Relaxed structures: Ca(OH)2 on SbI3

In the stack, the two sheets are strained by up to about 3% to share a cell.

The stack (Ca13H26I18O26Sb6), relaxed in r2SCAN+rVV10:
89
Lattice="12.9011 0 0 -6.4505 11.1726 0 0 0 24.2886" pbc="T T F"
I 0.001 2.541 7.001
I 4.252 2.454 7.002
I 8.65 2.454 7.002
I -2.199 6.179 7.001
I 2.2 6.18 7.001
I 6.45 6.264 7.002
I -4.25 9.902 7.002
I 4.25 9.903 7.002
I 0 9.987 7
Sb -2.151 3.733 8.776
Sb 2.153 3.725 8.776
Sb -4.301 7.449 8.779
Sb 4.293 7.446 8.778
Sb -2.141 11.167 8.776
Sb 2.148 11.171 8.776
I 2.201 1.26 10.523
I 10.692 1.28 10.535
I 0.008 4.923 10.547
I 6.452 1.179 10.569
I 4.257 4.992 10.565
I 8.651 5.001 10.57
I 6.441 8.623 10.551
I -2.198 8.713 10.566
I 2.197 8.72 10.571
H 11.23 0.737 13.098
H 1.801 1.613 13.105
H 5.265 2.465 13.075
H 8.751 3.312 13.078
H -0.685 4.167 13.092
H 2.789 5.044 13.08
H 6.266 5.907 13.071
H -3.166 6.753 13.074
H 0.307 7.617 13.069
H 3.785 8.481 13.08
H 7.267 9.34 13.09
H -2.176 10.202 13.081
H 1.3 11.055 13.075
O 5.272 2.463 14.038
O 8.742 3.321 14.041
O 2.785 5.039 14.043
O 6.264 5.896 14.034
O -3.16 6.761 14.037
O 0.311 7.619 14.032
O 3.788 8.475 14.043
O -2.169 10.202 14.044
O 1.306 11.054 14.038
O 11.232 0.739 14.06
O 1.793 1.602 14.067
O -0.691 4.179 14.054
O 7.259 9.344 14.052
Ca 0.31 0.17 15.193
Ca 3.783 1.03 15.186
Ca 7.258 1.888 15.184
Ca 10.729 2.748 15.187
Ca 1.301 3.609 15.187
Ca 4.775 4.467 15.185
Ca 8.25 5.328 15.183
Ca -1.179 6.186 15.185
Ca 2.296 7.045 15.184
Ca 5.768 7.905 15.184
Ca -3.658 8.765 15.184
Ca -0.186 9.625 15.184
Ca 3.287 10.481 15.185
O 5.769 0.457 16.327
O 9.24 1.316 16.328
O -0.187 2.176 16.329
O 3.288 3.035 16.328
O 6.76 3.895 16.326
O -2.669 4.754 16.328
O 0.807 5.616 16.328
O 4.281 6.472 16.327
O 7.753 7.331 16.327
O -1.673 8.191 16.327
O 1.798 9.05 16.326
O 5.271 9.909 16.328
O -4.154 10.768 16.329
H 5.768 0.457 17.29
H 9.242 1.316 17.29
H -0.187 2.175 17.291
H 3.287 3.035 17.29
H 6.76 3.894 17.288
H -2.668 4.754 17.291
H 0.806 5.614 17.29
H 4.28 6.472 17.29
H 7.753 7.332 17.289
H -1.675 8.191 17.29
H 1.798 9.051 17.289
H 5.272 9.91 17.291
H -4.155 10.77 17.291
